Relaxed structures from a DFT study of a Se vacancy near the interface of amorphous HfO2 on monolayer WSe2

They can include metastable forms and reference structures, such as a clean host or a free molecule. Learned potentials proposed many of the starting structures, and made any amorphous part.

A periodic cell (H8Hf50O104Se31W16, charge -3, net moment 1 μB), relaxed in r2SCAN+rVV10:
209
Lattice="13.1978 0 0 0 11.4296 0 0 0 20.1295" pbc="T T T"
Se 8.522 6.306 1.409
Se 5.231 0.595 1.516
Se 8.604 0.553 1.488
Se 0.284 3.425 1.49
Se 3.551 3.381 1.539
Se 6.906 3.408 1.471
Se 10.253 3.411 1.466
Se 1.976 6.326 1.539
Se 5.197 6.292 1.482
Se 6.939 9.184 1.499
Se 1.901 0.522 1.589
Se 11.885 0.524 1.562
Se 10.29 9.079 1.586
Se 3.55 9.201 1.573
Se 0.205 8.971 1.722
W 11.762 6.85 1.808
W 8.584 2.469 3.132
W 0.334 5.335 3.11
W 6.893 5.346 3.101
W 10.124 5.319 3.089
W 5.25 8.233 3.132
W 1.914 2.457 3.213
W 5.255 2.493 3.17
W 11.852 2.465 3.18
W 3.591 5.313 3.175
W 8.537 8.186 3.167
W 10.204 11.048 3.213
W 3.613 11.073 3.238
W 6.923 11.091 3.159
W 2.03 8.179 3.287
W 0.295 11.007 3.281
Se 11.833 6.656 4.379
Se 8.558 0.601 4.846
Se 3.581 3.415 4.841
Se 6.954 3.451 4.765
Se 10.212 3.464 4.83
Se 5.266 6.304 4.768
Se 8.542 6.285 4.791
Se 6.901 9.164 4.8
Se 1.951 0.574 4.912
Se 5.308 0.624 4.875
Se 11.838 0.565 4.877
Se 0.247 3.478 4.856
Se 1.929 6.249 4.855
Se 10.117 9.149 4.876
Se 3.684 9.161 4.891
Se 0.409 9.126 4.952
H 3.025 5.842 6.918
H 5.918 6.632 6.988
H 8.497 7.15 7.248
O 5.45 3.469 7.293
H 0.388 0.395 7.452
O 3.537 6.058 7.717
O 0.111 10.945 7.749
O 1.019 2.158 7.795
O 11.014 2.562 7.883
O 6.175 6.331 7.878
O 8.423 7.759 8
Hf 6.031 1.756 8.064
O 2.908 9.419 8.125
O 4.098 1.009 8.286
O 8.034 1.4 8.501
O 1.065 7.72 8.52
O 13.136 5.064 8.585
Hf 12.744 3.177 8.652
Hf 5.027 4.743 8.733
O 11.961 8.715 8.911
Hf 3.024 7.578 9.035
O 6.088 11.185 8.96
Hf 2.467 1.925 9.083
O 10.717 6.446 9.062
Hf 0.702 9.718 9.085
O 3.266 3.789 9.297
Hf 10.043 8.316 9.287
O 5.08 8.572 9.291
Hf 4.138 10.501 9.269
Hf 9.984 2.06 9.408
Hf 6.862 7.515 9.454
O 8.814 3.799 9.646
Hf 12.767 6.764 9.554
O 5.876 2.908 9.716
O 2.143 11.395 9.684
O 9.926 11.278 9.784
O 8.145 9.241 9.866
Hf 7.857 11.274 9.912
O 6.496 5.508 10.176
O 4.085 6.135 10.204
O 11.848 1.391 10.267
O 0.914 2.971 10.283
O 11.329 3.686 10.397
O 2.339 9.041 10.535
Hf 9.953 5.237 10.637
O 1.626 6.313 10.617
O 8.805 7.059 10.742
O 13.182 10.673 10.911
Hf 7.332 3.378 11.035
Hf 2.331 4.487 11.023
O 8.387 1.498 11.139
O 3.122 1.825 11.168
O 13.14 8.108 11.17
O 10.507 9.013 11.203
O 11.607 6.125 11.428
O 4.29 10.758 11.368
Hf 11.278 11.133 11.366
O 6.397 7.885 11.569
O 7.076 10.537 11.713
Hf 1.844 11.25 11.743
Hf 12.669 2.755 11.846
Hf 5.238 6.111 11.888
Hf 1.749 7.848 12.086
Hf 8.459 8.779 12.072
O 8.927 4.358 12.175
O 6.337 2.002 12.387
O 0.861 4.34 12.41
O 3.792 4.689 12.381
Hf 4.446 1.345 12.534
O 6.419 4.547 12.518
O 3.832 7.845 12.461
Hf 5.283 9.388 12.627
O 0.801 1.338 12.707
O 11.275 1.317 12.694
Hf 11.71 7.709 12.653
O 9.365 10.686 12.878
O 1.506 9.674 13.033
Hf 7.677 0.561 13.154
O 3.02 0.228 13.424
O 11.86 3.755 13.443
O 9.783 8.099 13.515
O 11.914 9.718 13.483
O 0.4 7.388 13.623
O 7.142 8.918 13.731
O 5.644 11.328 13.655
O 8.599 2.279 13.877
O 3.707 2.557 14.031
Hf 7.862 4.249 13.965
O 5.228 6.376 14.045
O 8.062 6.237 14.171
O 11.519 6.269 14.229
Hf 10.594 2.429 14.253
Hf 0.198 5.185 14.277
O 2.383 5.706 14.408
Hf 1.944 1.62 14.5
Hf 4.24 4.522 14.503
O 4.755 9.039 14.655
Hf 10.267 10.006 14.733
Hf 0.452 9.561 14.772
O 0.784 3.242 14.891
O 6.215 3.948 15.087
O 7.753 11.353 15.13
O 10.411 0.587 15.175
O 9.64 4.282 15.244
Hf 3.458 7.254 15.242
Hf 6.667 7.532 15.162
Hf 9.826 6.453 15.269
O 1.3 11.277 15.403
Hf 5.653 10.692 15.594
O 1.696 8.41 15.825
O 10.142 8.337 15.952
O 12.033 10.134 15.988
O 11.532 2.562 16.092
O 13.118 5.192 16.322
O 5.19 7.116 16.433
O 2.281 2.058 16.527
O 7.967 6.762 16.517
O 4.181 3.933 16.571
O 6.742 9.319 16.623
O 6.068 1.088 16.674
O 4.02 11.023 16.817
O 8.101 2.8 16.863
Hf 0.244 3.177 16.917
Hf 11.442 0.501 17.047
Hf 8.29 0.732 16.973
O 9.671 10.557 17.042
Hf 6.155 3.354 17.064
O 2.92 6.59 17.062
Hf 10.079 3.655 17.298
O 10.259 5.862 17.306
Hf 1.963 0.088 17.414
O 0.095 1.107 17.555
O 12.426 7.843 17.685
Hf 10.705 8.887 17.802
O 9.979 1.599 17.909
Hf 1.588 7.922 17.902
O 6.398 5.083 18.06
Hf 3.195 3.083 18.165
O 11.856 3.872 18.244
Hf 4.696 6.452 18.235
O 1.382 9.891 18.285
O 1.37 3.676 18.431
Hf 12.372 5.872 18.351
Hf 8.122 6.31 18.414
Hf 5.079 0.462 18.47
O 7.344 11.417 18.559
O 5.218 2.539 18.666
O 8.965 8.239 18.667
Hf 7.079 9.363 18.652
O 11.643 10.528 18.673
O 3.119 1.059 18.797
O 8.929 4.425 18.912
O 0.97 6.373 18.922
O 6.449 7.447 18.895
O 3.515 8.045 18.906
H 12.544 10.406 19.02
O 3.553 4.968 19.106
O 5.261 10.009 19.096
H 2.635 5.312 19.225
H 3.977 8.87 19.192
H 8.465 3.849 19.539
O 11.564 6.407 20.126

A periodic cell (H8Hf50O104Se31W16, charge -2), relaxed in r2SCAN+rVV10:
209
Lattice="13.1978 0 0 0 11.4296 0 0 0 20.1295" pbc="T T T"
Se 8.665 0.697 1.522
Se 6.972 3.571 1.484
Se 10.391 3.6 1.524
Se 5.239 6.431 1.502
Se 8.779 6.441 1.541
Se 7.013 9.294 1.537
Se 1.953 0.677 1.615
Se 5.285 0.714 1.557
Se 11.928 0.699 1.608
Se 3.59 3.526 1.577
Se 0.293 3.584 1.564
Se 10.353 9.225 1.594
Se 3.566 9.304 1.603
Se 1.821 6.395 1.659
Se 0.257 9.194 1.657
W 6.97 5.496 3.122
W 5.314 2.635 3.191
W 8.649 2.633 3.154
W 3.62 5.453 3.203
W 10.532 5.467 3.209
W 5.292 8.353 3.163
W 8.66 8.377 3.219
W 6.985 11.209 3.189
W 1.964 2.597 3.262
W 11.919 2.6 3.274
W 0.127 5.393 3.306
W 1.957 8.336 3.288
W 0.336 11.161 3.303
W 3.645 11.19 3.261
W 10.269 11.18 3.251
W 11.85 8.285 3.405
Se 7.007 3.614 4.779
Se 5.321 6.432 4.783
Se 8.664 6.391 4.779
Se 6.953 9.288 4.844
Se 2.006 0.7 4.943
Se 11.887 0.707 4.95
Se 5.355 0.751 4.887
Se 8.609 0.76 4.862
Se 3.647 3.566 4.864
Se 10.233 3.607 4.869
Se 1.944 6.369 4.874
Se 3.674 9.262 4.903
Se 0.345 3.56 4.965
Se 0.348 9.272 4.988
Se 10.22 9.32 4.974
Se 11.889 6.439 5.095
H 2.99 5.934 6.93
H 5.895 6.616 7.008
H 8.473 7.113 7.246
O 5.436 3.431 7.261
H 0.354 0.373 7.529
O 3.533 6.113 7.718
O 0.954 2.088 7.784
O 10.981 2.503 7.843
O 0.107 10.893 7.769
O 6.159 6.289 7.886
O 8.396 7.736 7.988
Hf 5.967 1.713 8.053
O 2.809 9.391 8.215
O 4.029 0.96 8.289
O 7.97 1.35 8.464
O 13.104 5.043 8.54
Hf 12.697 3.167 8.619
O 1.033 7.679 8.567
Hf 4.991 4.701 8.711
O 11.933 8.653 8.93
O 6.032 11.132 8.937
O 10.682 6.397 9.042
Hf 2.402 1.89 9.09
Hf 2.983 7.516 9.116
Hf 0.653 9.663 9.127
O 3.174 3.793 9.156
Hf 10.005 8.263 9.299
O 5.012 8.525 9.34
Hf 4.08 10.478 9.292
Hf 9.924 2.013 9.359
Hf 6.833 7.469 9.466
O 8.768 3.738 9.61
Hf 12.731 6.703 9.577
O 5.82 2.888 9.687
O 9.864 11.201 9.726
O 2.101 11.403 9.821
O 8.103 9.19 9.861
Hf 7.801 11.221 9.884
O 0.839 2.91 10.246
O 6.482 5.464 10.189
O 4.076 6.048 10.211
O 11.746 1.325 10.287
O 11.295 3.634 10.342
Hf 9.917 5.18 10.598
O 1.637 6.247 10.624
O 2.243 9.048 10.648
O 8.78 7.019 10.717
Hf 7.285 3.32 11.017
Hf 2.353 4.362 11.005
O 13.045 10.572 10.951
O 8.371 1.443 11.099
O 3.183 2.111 11.133
O 13.113 8.02 11.217
O 10.478 8.967 11.225
O 11.559 6.064 11.415
O 4.294 10.757 11.36
Hf 11.149 11.097 11.358
O 6.385 7.833 11.585
O 7.058 10.489 11.698
Hf 12.63 2.639 11.815
Hf 1.688 10.988 11.846
Hf 5.223 6.063 11.897
O 8.842 4.345 12.12
Hf 1.717 7.737 12.149
Hf 8.438 8.731 12.073
O 6.276 1.899 12.299
Hf 4.378 1.273 12.432
O 0.867 4.23 12.391
O 3.747 4.685 12.394
O 6.319 4.433 12.528
O 3.818 7.801 12.463
Hf 5.275 9.356 12.62
O 0.752 1.239 12.67
O 11.248 1.233 12.75
Hf 11.685 7.649 12.677
O 9.364 10.656 12.888
Hf 7.631 0.511 13.134
O 1.35 9.49 13.185
O 11.772 3.704 13.348
O 2.942 0.153 13.367
O 9.724 8.034 13.514
O 0.434 7.076 13.613
O 5.599 11.285 13.639
O 7.137 8.917 13.715
O 11.894 9.511 13.696
O 8.548 2.244 13.797
Hf 7.843 4.221 13.937
O 3.686 2.468 13.993
Hf 0.023 5.039 14.144
O 7.972 6.217 14.119
O 5.226 6.303 14.075
O 11.431 6.186 14.168
Hf 10.523 2.397 14.262
Hf 4.28 4.35 14.437
Hf 1.87 1.524 14.479
O 2.675 5.583 14.61
O 4.789 8.989 14.645
O 0.678 3.116 14.84
Hf 10.209 10.031 14.817
O 6.236 3.87 15.082
O 9.598 4.25 15.145
Hf 6.639 7.529 15.125
Hf 0.324 9.393 15.085
O 7.709 11.335 15.115
Hf 9.745 6.483 15.183
O 10.229 0.649 15.295
Hf 3.496 7.273 15.284
O 1.213 11.234 15.454
Hf 5.626 10.719 15.586
O 2.049 8.574 15.784
O 10.165 8.336 15.957
O 11.925 10.307 16.047
O 11.497 2.592 16.105
O 13.145 5.177 16.163
O 5.194 7.086 16.434
O 2.278 2.078 16.483
O 4.219 3.965 16.53
O 7.953 6.82 16.472
O 6.067 1.121 16.647
O 6.684 9.338 16.613
O 12.878 8.009 16.84
O 4.003 11.068 16.815
Hf 8.299 0.769 16.945
O 8.122 2.85 16.862
Hf 0.238 3.208 16.906
Hf 11.395 0.572 17.149
Hf 6.196 3.404 17.089
O 10.222 5.822 17.1
O 2.953 6.577 17.099
O 9.609 10.59 17.133
Hf 10.087 3.718 17.275
Hf 1.946 0.144 17.423
O 0.078 1.182 17.608
Hf 1.678 8 17.848
Hf 10.813 8.886 17.826
Hf 12.374 6.101 17.935
O 9.954 1.674 17.992
Hf 3.208 3.122 18.103
O 6.44 5.14 18.062
O 11.897 4.075 18.174
Hf 4.736 6.49 18.276
O 1.387 9.945 18.305
Hf 5.082 0.506 18.445
O 1.412 3.775 18.366
Hf 8.168 6.432 18.378
O 7.315 0.059 18.549
O 8.882 8.369 18.59
Hf 7.095 9.438 18.599
O 5.228 2.584 18.659
O 11.685 10.557 18.725
O 3.114 1.132 18.788
O 8.995 4.556 18.919
O 0.813 6.595 18.875
O 6.47 7.503 18.912
O 3.598 8.106 18.915
O 11.288 7.39 18.962
O 3.624 4.971 19.137
O 5.254 10.083 19.136
H 12.585 10.468 19.083
H 4.091 8.937 19.166
H 2.714 5.293 19.304
H 8.524 3.99 19.548

A periodic cell (H8Hf50O104Se31W16, charge -2), relaxed in r2SCAN+rVV10:
209
Lattice="13.1978 0 0 0 11.4296 0 0 0 20.1295" pbc="T T T"
Se 8.529 6.339 1.397
Se 5.24 0.633 1.51
Se 8.613 0.592 1.48
Se 3.562 3.418 1.536
Se 6.915 3.442 1.466
Se 10.265 3.444 1.46
Se 0.296 3.457 1.48
Se 5.201 6.326 1.476
Se 1.986 6.363 1.536
Se 6.947 9.221 1.491
Se 1.912 0.559 1.584
Se 11.896 0.561 1.551
Se 10.298 9.119 1.568
Se 3.561 9.24 1.571
Se 0.215 9.004 1.716
W 11.771 6.884 1.794
W 8.594 2.506 3.127
W 0.337 5.369 3.096
W 6.902 5.382 3.092
W 10.135 5.358 3.076
W 5.26 8.269 3.126
W 1.924 2.494 3.208
W 5.266 2.53 3.167
W 11.864 2.5 3.171
W 3.6 5.348 3.172
W 8.548 8.222 3.153
W 3.625 11.111 3.235
W 6.934 11.129 3.152
W 10.214 11.085 3.201
W 2.041 8.218 3.281
W 0.304 11.043 3.272
Se 11.842 6.703 4.359
Se 8.57 0.637 4.837
Se 0.256 3.515 4.849
Se 3.59 3.451 4.838
Se 6.964 3.49 4.761
Se 10.225 3.503 4.821
Se 1.933 6.285 4.846
Se 5.277 6.341 4.763
Se 8.553 6.323 4.778
Se 6.914 9.199 4.79
Se 1.959 0.61 4.905
Se 11.847 0.601 4.868
Se 5.322 0.66 4.872
Se 0.418 9.162 4.943
Se 3.696 9.198 4.885
Se 10.129 9.182 4.86
H 3.048 5.806 6.892
H 5.946 6.578 6.994
H 8.489 7.15 7.247
O 5.443 3.447 7.299
H 0.359 0.379 7.421
O 3.538 6.021 7.705
O 0.089 10.938 7.748
O 1.004 2.155 7.787
O 11.009 2.537 7.884
O 6.181 6.29 7.895
O 8.409 7.75 8.006
Hf 6.023 1.727 8.052
O 2.914 9.401 8.091
O 4.085 0.984 8.277
O 8.027 1.37 8.502
O 1.054 7.712 8.515
Hf 12.732 3.188 8.632
O 13.118 5.071 8.558
Hf 5.018 4.712 8.741
O 11.948 8.706 8.915
Hf 3.023 7.563 8.988
O 6.075 11.168 8.973
Hf 2.454 1.901 9.065
O 10.7 6.442 9.06
Hf 0.684 9.708 9.072
O 3.252 3.764 9.302
Hf 10.027 8.314 9.29
O 5.077 8.552 9.276
Hf 4.126 10.475 9.254
Hf 9.962 2.035 9.398
Hf 12.753 6.758 9.546
Hf 6.851 7.493 9.459
O 8.798 3.77 9.647
O 5.867 2.875 9.717
O 2.125 11.37 9.675
O 9.914 11.23 9.783
O 8.127 9.217 9.88
Hf 7.846 11.25 9.918
O 6.477 5.473 10.209
O 4.067 6.138 10.201
O 11.795 1.369 10.314
O 0.883 2.954 10.277
O 11.326 3.679 10.387
O 2.348 9.025 10.506
Hf 9.938 5.222 10.613
O 1.589 6.28 10.612
O 8.79 7.042 10.75
O 13.159 10.661 10.91
Hf 7.312 3.351 11.043
Hf 2.303 4.464 11.012
O 8.396 1.475 11.143
O 3.1 1.785 11.15
O 13.125 8.106 11.171
O 10.498 8.982 11.221
O 11.589 6.108 11.425
O 4.306 10.729 11.362
Hf 11.249 11.107 11.381
O 6.378 7.862 11.579
O 7.089 10.508 11.734
Hf 1.811 11.236 11.729
Hf 12.644 2.726 11.841
Hf 5.219 6.093 11.889
Hf 1.749 7.827 12.044
Hf 8.454 8.751 12.088
O 8.886 4.37 12.157
O 6.333 1.95 12.366
O 0.866 4.3 12.436
O 3.757 4.687 12.371
Hf 4.457 1.258 12.466
O 3.814 7.822 12.489
O 6.358 4.489 12.561
Hf 5.278 9.358 12.641
O 0.795 1.323 12.697
Hf 11.716 7.68 12.654
O 11.297 1.276 12.755
O 9.381 10.674 12.899
O 1.478 9.641 13.027
Hf 7.68 0.537 13.163
O 3.006 0.21 13.405
O 11.81 3.753 13.427
O 9.785 8.102 13.546
O 11.937 9.666 13.509
O 0.471 7.183 13.559
O 7.121 8.886 13.744
O 5.638 11.29 13.661
O 8.594 2.273 13.867
O 3.766 2.53 13.973
Hf 7.888 4.258 13.959
O 5.237 6.341 14.065
Hf 0.074 5.123 14.241
O 8.062 6.245 14.18
O 11.487 6.259 14.228
Hf 10.575 2.396 14.278
Hf 1.961 1.633 14.47
Hf 4.325 4.413 14.451
O 2.674 5.616 14.609
O 4.723 9.027 14.676
Hf 0.464 9.636 14.784
Hf 10.287 9.995 14.758
O 0.748 3.203 14.87
O 6.273 3.928 15.11
O 7.737 11.326 15.14
Hf 6.665 7.513 15.183
O 10.316 0.589 15.251
O 9.639 4.285 15.255
Hf 9.812 6.464 15.302
Hf 3.428 7.33 15.278
O 1.31 11.322 15.395
Hf 5.657 10.693 15.612
O 1.725 8.454 15.789
O 10.183 8.34 15.987
O 12.048 10.205 15.967
O 11.528 2.551 16.1
O 13.102 5.184 16.288
O 5.144 7.052 16.412
O 2.316 2.08 16.492
O 4.22 3.961 16.53
O 7.968 6.764 16.536
O 6.71 9.285 16.63
O 6.074 1.092 16.676
O 4.02 11.032 16.827
O 8.121 2.79 16.874
Hf 0.246 3.184 16.907
Hf 8.315 0.729 16.965
Hf 11.447 0.505 17.095
Hf 6.192 3.371 17.09
O 2.897 6.646 17.075
O 9.683 10.535 17.109
Hf 10.085 3.655 17.317
O 10.265 5.869 17.321
Hf 1.98 0.125 17.421
O 0.111 1.127 17.555
O 12.455 7.859 17.663
O 9.989 1.606 17.945
Hf 1.556 7.945 17.919
Hf 10.701 8.877 17.863
Hf 3.21 3.109 18.132
O 6.393 5.103 18.081
O 11.871 3.881 18.243
Hf 4.686 6.486 18.27
O 1.368 9.921 18.258
O 1.387 3.694 18.403
Hf 12.367 5.884 18.357
Hf 8.115 6.314 18.449
Hf 5.091 0.482 18.479
O 7.349 11.421 18.547
O 5.221 2.563 18.661
O 8.952 8.235 18.69
Hf 7.078 9.377 18.671
O 11.691 10.513 18.684
O 3.124 1.097 18.79
O 8.926 4.426 18.919
O 0.969 6.383 18.928
O 6.436 7.462 18.899
O 3.502 8.079 18.914
H 12.601 10.385 19.006
O 3.548 4.988 19.087
O 5.262 10.03 19.101
H 2.627 5.322 19.218
H 3.952 8.898 19.227
H 8.488 3.851 19.567
O 11.547 6.473 20.091

A periodic cell (H8Hf50O104Se31W16, charge -1, net moment 1 μB), relaxed in r2SCAN+rVV10:
209
Lattice="13.1978 0 0 0 11.4296 0 0 0 20.1295" pbc="T T T"
Se 8.663 0.669 1.506
Se 6.955 3.535 1.483
Se 10.342 3.528 1.507
Se 8.641 6.42 1.474
Se 6.98 9.268 1.534
Se 10.343 9.251 1.545
Se 2.008 0.67 1.623
Se 5.285 0.696 1.569
Se 11.98 0.677 1.568
Se 3.573 3.546 1.587
Se 0.448 3.586 1.578
Se 5.131 6.384 1.565
Se 12.091 6.371 1.589
Se 0.446 9.182 1.608
Se 3.579 9.237 1.632
W 8.648 2.593 3.143
W 6.96 5.452 3.124
W 5.318 2.621 3.204
W 11.947 2.595 3.222
W 10.303 5.44 3.156
W 5.292 8.325 3.192
W 8.649 8.312 3.166
W 11.966 8.28 3.239
W 6.998 11.181 3.185
W 10.301 11.164 3.205
W 2.007 2.574 3.291
W 0.523 5.443 3.287
W 3.47 5.422 3.261
W 0.383 11.133 3.278
W 3.666 11.163 3.28
W 2.022 8.269 3.364
Se 8.643 0.711 4.844
Se 7.019 3.575 4.79
Se 10.262 3.558 4.833
Se 5.288 6.375 4.785
Se 8.62 6.387 4.79
Se 6.989 9.254 4.832
Se 5.378 0.727 4.892
Se 11.915 0.695 4.902
Se 0.346 3.562 4.936
Se 3.673 3.553 4.909
Se 11.934 6.356 4.88
Se 10.278 9.246 4.868
Se 3.714 9.258 4.949
Se 2.021 0.663 4.957
Se 2.003 6.413 5.033
Se 0.357 9.243 4.967
H 5.87 6.65 7.027
H 2.936 5.831 7.061
O 5.474 3.443 7.27
H 8.503 7.071 7.298
H 0.383 0.376 7.538
O 3.566 6.113 7.743
O 0.141 10.885 7.739
O 0.967 2.099 7.78
O 10.998 2.518 7.835
O 6.17 6.312 7.887
O 8.421 7.738 7.995
Hf 5.983 1.728 8.084
O 2.833 9.394 8.216
O 4.045 0.97 8.288
O 7.988 1.358 8.464
O 13.12 5.055 8.52
Hf 12.712 3.178 8.628
O 1.059 7.686 8.567
Hf 5.018 4.715 8.725
O 11.956 8.657 8.93
O 6.048 11.139 8.944
O 10.701 6.403 9.045
Hf 2.416 1.902 9.092
Hf 3.004 7.527 9.144
Hf 0.674 9.67 9.124
O 3.198 3.799 9.152
Hf 10.028 8.269 9.314
Hf 4.094 10.489 9.295
Hf 9.945 2.022 9.358
O 5.024 8.527 9.357
Hf 6.852 7.481 9.478
O 8.79 3.748 9.614
Hf 12.754 6.708 9.579
O 5.835 2.899 9.706
O 9.886 11.213 9.724
O 2.115 11.41 9.813
O 8.125 9.199 9.862
Hf 7.823 11.228 9.888
O 0.862 2.93 10.247
O 6.504 5.484 10.186
O 4.086 6.034 10.234
O 11.774 1.34 10.277
O 11.318 3.646 10.342
Hf 9.938 5.189 10.609
O 1.653 6.259 10.625
O 2.262 9.055 10.648
O 8.803 7.029 10.727
O 13.069 10.583 10.945
Hf 7.316 3.322 11.026
Hf 2.382 4.377 11.008
O 8.392 1.45 11.101
O 3.196 2.114 11.134
O 13.131 8.029 11.221
O 10.5 8.98 11.229
O 11.583 6.074 11.416
O 4.296 10.77 11.364
Hf 11.175 11.111 11.353
O 6.404 7.84 11.591
O 7.07 10.497 11.697
Hf 12.653 2.657 11.818
Hf 1.713 11.003 11.845
Hf 5.244 6.067 11.908
O 8.871 4.343 12.13
Hf 8.454 8.742 12.078
Hf 1.729 7.75 12.157
O 6.295 1.908 12.305
Hf 4.394 1.291 12.441
O 0.891 4.25 12.394
O 3.77 4.681 12.408
O 6.35 4.444 12.521
O 3.833 7.807 12.459
Hf 5.285 9.366 12.614
O 0.769 1.251 12.671
O 11.262 1.25 12.739
Hf 11.701 7.66 12.679
O 9.376 10.664 12.888
Hf 7.646 0.518 13.138
O 1.373 9.506 13.186
O 2.958 0.166 13.375
O 11.799 3.714 13.357
O 9.741 8.042 13.514
O 0.447 7.109 13.634
O 5.611 11.294 13.635
O 7.15 8.93 13.718
O 11.911 9.528 13.691
O 8.562 2.248 13.805
Hf 7.851 4.223 13.943
O 3.697 2.478 14.006
O 7.981 6.222 14.115
O 5.23 6.304 14.079
Hf 0.05 5.055 14.153
O 11.449 6.195 14.17
Hf 10.54 2.406 14.258
Hf 1.88 1.532 14.483
Hf 4.272 4.363 14.453
O 2.667 5.604 14.61
O 4.796 8.998 14.64
O 0.7 3.134 14.849
Hf 10.226 10.034 14.804
O 6.235 3.876 15.082
O 9.611 4.256 15.146
Hf 6.642 7.533 15.112
Hf 0.34 9.395 15.082
O 7.716 11.347 15.122
Hf 9.758 6.487 15.176
O 10.257 0.65 15.285
Hf 3.496 7.292 15.29
O 1.216 11.243 15.456
Hf 5.632 10.73 15.578
O 2.065 8.601 15.806
O 10.171 8.341 15.951
O 11.509 2.601 16.108
O 11.935 10.293 16.058
O 13.156 5.189 16.175
O 5.195 7.098 16.433
O 2.288 2.084 16.493
O 4.22 3.986 16.547
O 7.955 6.835 16.462
O 6.072 1.132 16.65
O 6.682 9.342 16.606
O 4.011 11.073 16.816
O 8.13 2.86 16.872
Hf 0.245 3.217 16.911
O 12.9 8.004 16.857
Hf 8.306 0.776 16.951
Hf 11.405 0.577 17.141
Hf 6.198 3.401 17.085
O 10.222 5.83 17.102
O 2.95 6.585 17.104
O 9.617 10.601 17.137
Hf 10.098 3.728 17.27
Hf 1.951 0.148 17.423
O 0.086 1.188 17.611
Hf 10.818 8.903 17.807
Hf 12.395 6.115 17.944
Hf 1.689 8.01 17.872
O 9.966 1.679 17.993
Hf 3.211 3.127 18.112
O 6.45 5.14 18.061
O 11.903 4.088 18.183
Hf 4.738 6.484 18.266
O 1.389 9.958 18.329
Hf 5.083 0.508 18.439
O 1.415 3.779 18.379
Hf 8.173 6.435 18.356
O 7.319 0.056 18.55
O 8.878 8.379 18.596
Hf 7.088 9.432 18.575
O 5.232 2.585 18.666
O 11.712 10.559 18.722
O 3.118 1.132 18.796
O 9.002 4.564 18.922
O 0.823 6.613 18.923
O 11.275 7.402 18.946
O 6.468 7.498 18.921
O 3.615 8.105 18.927
H 12.64 10.454 19
O 3.619 4.98 19.155
H 4.116 8.936 19.165
O 5.258 10.09 19.15
H 2.707 5.3 19.308
H 8.49 3.983 19.502
